Relaxed surfaces of Ti9N8Zn2Cd2 (P-3m1)

Miller indices refer to the conventional cell with roughly a = 3.0 Å, c = 31.1 Å. A slab's termination, or an adsorbate's site, needn't be the most stable one. Unless it was free, the lattice is the bulk crystal's, which may come from another functional.

A (0001) slab (2 Cd, 8 N, 9 Ti and 2 Zn atoms), relaxed in r2SCAN:
21
Lattice="2.9943 0 0 -1.4971 2.5931 0 0 0 43.003" pbc="T T F"
Cd 0 1.729 7.282
Zn 0 0 9.67
Ti 0 1.729 11.814
N 1.497 0.864 12.922
Ti 0 0 14.152
N 0 1.729 15.397
Ti 1.497 0.864 16.628
N 0 0 17.831
Ti 0 1.729 19.052
N 1.497 0.864 20.284
Ti 0 0 21.501
N 0 1.729 22.719
Ti 1.497 0.864 23.951
N 0 0 25.172
Ti 0 1.729 26.375
N 1.497 0.864 27.606
Ti 0 0 28.851
N 0 1.729 30.081
Ti 1.497 0.864 31.189
Zn 0 0 33.333
Cd 1.497 0.864 35.721

A (01-13) slab (10 Cd, 40 N, 45 Ti and 10 Zn atoms), relaxed in r2SCAN with the first 67 atoms held:
105
Lattice="2.9943 0 0 -1.4971 31.9104 0 0 0 31.2331" pbc="T T F"
Ti 1.497 2.167 11.666
N 1.497 8.532 11.848
N 1.497 22.746 11.84
Ti 1.497 29.111 12.023
N 0 3.56 12.207
Ti 0 9.822 12.415
Cd 0 17.132 12.36
Ti 0 24.145 12.38
N 0 30.518 12.56
Zn 1.497 12.12 12.729
Ti 1.497 4.936 12.752
N 1.497 25.563 12.915
Ti 0 0 13.102
N 0 6.348 13.289
Zn 0 19.79 13.474
Ti 0 26.974 13.451
N 1.497 1.392 13.643
Ti 1.497 7.765 13.823
Cd 1.497 14.778 13.843
Ti 1.497 22.089 13.788
N 1.497 28.351 13.996
Ti 0 2.8 14.18
N 0 9.164 14.363
N 0 23.378 14.355
Ti 0 29.743 14.538
N 1.497 4.192 14.722
Ti 1.497 10.454 14.93
Cd 1.497 17.764 14.875
Ti 1.497 24.777 14.895
N 1.497 31.15 15.075
Zn 0 12.752 15.244
Ti 0 5.568 15.267
N 0 26.195 15.43
Ti 1.497 0.632 15.617
N 1.497 6.98 15.803
Zn 1.497 20.423 15.989
Ti 1.497 27.606 15.966
N 0 2.025 16.158
Ti 0 8.397 16.338
Ti 0 22.721 16.303
Cd 0 15.41 16.358
N 0 28.983 16.511
Ti 1.497 3.432 16.695
N 1.497 9.796 16.878
N 1.497 24.011 16.87
Ti 1.497 30.375 17.053
N 0 4.824 17.237
Ti 0 11.086 17.445
Cd 0 18.397 17.39
Ti 0 25.41 17.41
N 0 31.782 17.59
Ti 1.497 6.201 17.782
Zn 1.497 13.384 17.759
N 1.497 26.827 17.945
Ti 0 1.264 18.131
N 0 7.612 18.318
Zn 0 21.055 18.504
Ti 0 28.238 18.481
N 1.497 2.657 18.673
Ti 1.497 23.353 18.818
Ti 1.497 9.03 18.853
Cd 1.497 16.043 18.873
N 1.497 29.615 19.026
Ti 0 4.064 19.21
N 0 10.428 19.393
N 0 24.643 19.385
Ti 0 31.007 19.568
Ti 0 23.084 7.518
N 1.497 24.39 7.864
Ti 0 25.748 8.59
Ti 1.497 20.879 8.723
Zn 0 18.539 8.929
N 1.497 27.159 8.931
N 0 22.127 9.304
Ti 0 28.467 9.625
Cd 1.497 16.222 9.735
Ti 1.497 23.516 9.878
N 1.497 29.929 10.014
N 0 24.969 10.413
Ti 0 31.268 10.702
N 0 0.806 11.034
Ti 1.497 26.381 10.978
Cd 0 13.968 11.13
Zn 1.497 19.202 11.111
Ti 0 21.468 11.246
N 0 27.741 11.492
N 1.497 5.434 19.742
Ti 1.497 11.706 19.987
Zn 0 13.973 20.123
Cd 1.497 19.206 20.103
N 0 0.459 20.199
Ti 0 6.793 20.255
Ti 1.497 1.907 20.531
N 1.497 8.206 20.82
N 0 3.246 21.219
Ti 0 9.658 21.356
Cd 0 16.952 21.498
Ti 1.497 4.707 21.608
N 1.497 11.048 21.929
N 0 6.016 22.302
Zn 1.497 14.636 22.304
Ti 0 12.296 22.51
Ti 1.497 7.427 22.643
N 0 8.785 23.369
Ti 1.497 10.09 23.715

A (01-12) slab (8 Cd, 32 N, 36 Ti and 8 Zn atoms), relaxed in r2SCAN with the first 37 atoms held:
84
Lattice="2.9943 0 0 0 31.3791 0 0 0 27.6136" pbc="T T F"
Zn 1.497 12.111 11.849
N 1.497 22.774 11.815
N 1.497 1.345 11.9
N 0 6.312 11.944
Cd 0 17.137 11.883
N 0 27.759 11.856
Ti 0 2.704 12.549
Ti 0 24.125 12.465
Ti 1.497 29.104 12.507
Ti 1.497 7.682 12.591
N 1.497 25.495 13.112
N 1.497 4.049 13.2
N 0 9.034 13.241
Cd 1.497 14.671 13.173
Zn 0 19.697 13.207
N 0 30.463 13.156
Ti 1.497 21.963 13.704
Ti 1.497 0.429 13.807
Ti 0 26.859 13.76
Ti 0 5.377 13.854
Ti 1.497 10.274 13.91
Zn 0 12.54 14.407
Cd 1.497 17.565 14.441
N 0 23.203 14.372
N 1.497 28.188 14.413
N 0 1.773 14.458
N 1.497 6.741 14.502
Ti 1.497 24.554 15.022
Ti 1.497 3.133 15.107
Ti 0 8.111 15.149
Ti 0 29.532 15.065
Cd 0 15.1 15.73
N 0 25.924 15.669
N 1.497 30.892 15.713
N 0 4.477 15.758
N 1.497 9.462 15.799
Zn 1.497 20.125 15.765
Ti 0 23.328 7.507
Ti 1.497 28.43 7.62
N 1.497 24.62 7.948
N 0 29.701 8.022
Zn 0 18.754 8.618
Ti 1.497 21.1 8.596
Ti 0 25.921 8.639
Ti 1.497 30.974 8.849
Cd 1.497 16.4 9.195
N 0 0.994 9.334
N 0 22.317 9.254
N 1.497 27.348 9.266
Ti 1.497 23.682 9.921
Ti 0 28.683 9.986
Ti 1.497 2.232 10.116
Cd 0 14.061 10.397
N 0 25.089 10.527
N 0 3.659 10.623
N 1.497 30.059 10.619
Zn 1.497 19.287 10.845
N 1.497 8.783 10.879
Ti 0 21.54 11.139
Ti 1.497 26.453 11.166
Ti 0 0.011 11.294
Ti 0 9.788 11.341
Ti 1.497 4.944 11.408
Ti 0 0.884 16.247
Ti 1.497 27.357 16.246
Ti 0 22.45 16.272
Ti 1.497 5.786 16.367
Ti 0 10.69 16.488
N 1.497 23.446 16.737
N 0 28.441 16.721
Zn 1.497 12.94 16.787
N 1.497 2.164 17.03
N 0 7.137 17.052
Cd 0 18.159 17.217
Ti 0 3.594 17.552
Ti 1.497 8.546 17.695
N 1.497 4.836 18.345
N 0 9.884 18.375
Cd 1.497 15.803 18.416
Ti 0 6.216 18.805
Ti 1.497 11.084 19.048
Zn 0 13.436 19.013
N 1.497 7.513 19.634
Ti 0 8.786 20.079

A (01-11) slab (8 Cd, 32 N, 36 Ti and 8 Zn atoms), relaxed in r2SCAN with the first 34 atoms held:
84
Lattice="2.9943 0 0 -1.4971 31.056 0 0 0 26.3922" pbc="T T F"
N 1.497 29.986 11.144
Ti 1.497 7.546 11.29
Cd 0 17.026 11.363
Ti 1.497 26.345 11.45
N 1.497 3.874 11.598
N 1.497 22.65 11.759
Ti 1.497 0.217 11.904
N 0 8.839 12.049
N 0 27.615 12.211
Ti 0 5.144 12.359
Cd 1.497 14.463 12.445
Ti 0 23.943 12.518
N 0 1.503 12.664
Ti 1.497 10.02 12.817
Zn 0 19.469 12.893
Ti 1.497 28.901 12.97
N 1.497 6.45 13.117
N 1.497 25.255 13.276
Ti 1.497 2.804 13.422
Zn 0 12.237 13.499
Ti 1.497 21.686 13.575
N 0 30.203 13.729
Ti 0 7.762 13.874
Cd 1.497 17.243 13.947
Ti 0 26.561 14.034
N 0 4.091 14.182
N 0 22.867 14.343
Ti 0 0.433 14.488
N 1.497 9.055 14.633
N 1.497 27.831 14.795
Ti 1.497 5.361 14.943
Cd 0 14.679 15.029
Ti 1.497 24.16 15.102
N 1.497 1.719 15.248
Ti 0 23.537 7.511
Ti 1.497 28.56 8.026
N 1.497 24.785 8.06
Zn 0 18.889 8.243
Ti 1.497 21.23 8.416
N 0 29.784 8.511
Cd 1.497 16.498 8.623
Ti 0 26.016 8.866
N 0 3.864 9.232
N 0 22.389 9.171
Ti 1.497 30.994 9.431
Cd 0 14.069 9.624
N 1.497 27.383 9.603
N 1.497 8.8 9.679
Ti 1.497 4.897 9.873
Ti 1.497 23.692 9.947
N 1.497 1.253 10.043
Ti 0 9.759 10.226
Ti 0 28.664 10.416
Zn 1.497 19.25 10.504
Ti 0 2.561 10.633
N 0 6.238 10.618
N 0 25.045 10.677
Zn 1.497 12.057 10.989
Ti 0 21.47 10.988
Ti 0 10.236 15.404
Zn 1.497 19.649 15.403
N 0 6.66 15.715
N 0 25.467 15.774
Ti 0 29.144 15.76
Zn 1.497 12.455 15.888
Ti 0 3.041 15.976
Ti 0 21.946 16.166
N 1.497 30.453 16.349
Ti 1.497 8.014 16.445
Ti 1.497 26.808 16.519
N 1.497 22.906 16.713
N 1.497 4.323 16.789
Cd 0 17.637 16.768
Ti 1.497 0.712 16.962
N 0 9.317 17.221
N 0 27.842 17.16
Ti 0 5.689 17.526
Cd 1.497 15.207 17.769
N 0 1.921 17.882
Ti 1.497 10.476 17.977
Zn 0 12.816 18.149
N 1.497 6.92 18.332
Ti 1.497 3.146 18.366
Ti 0 8.168 18.881
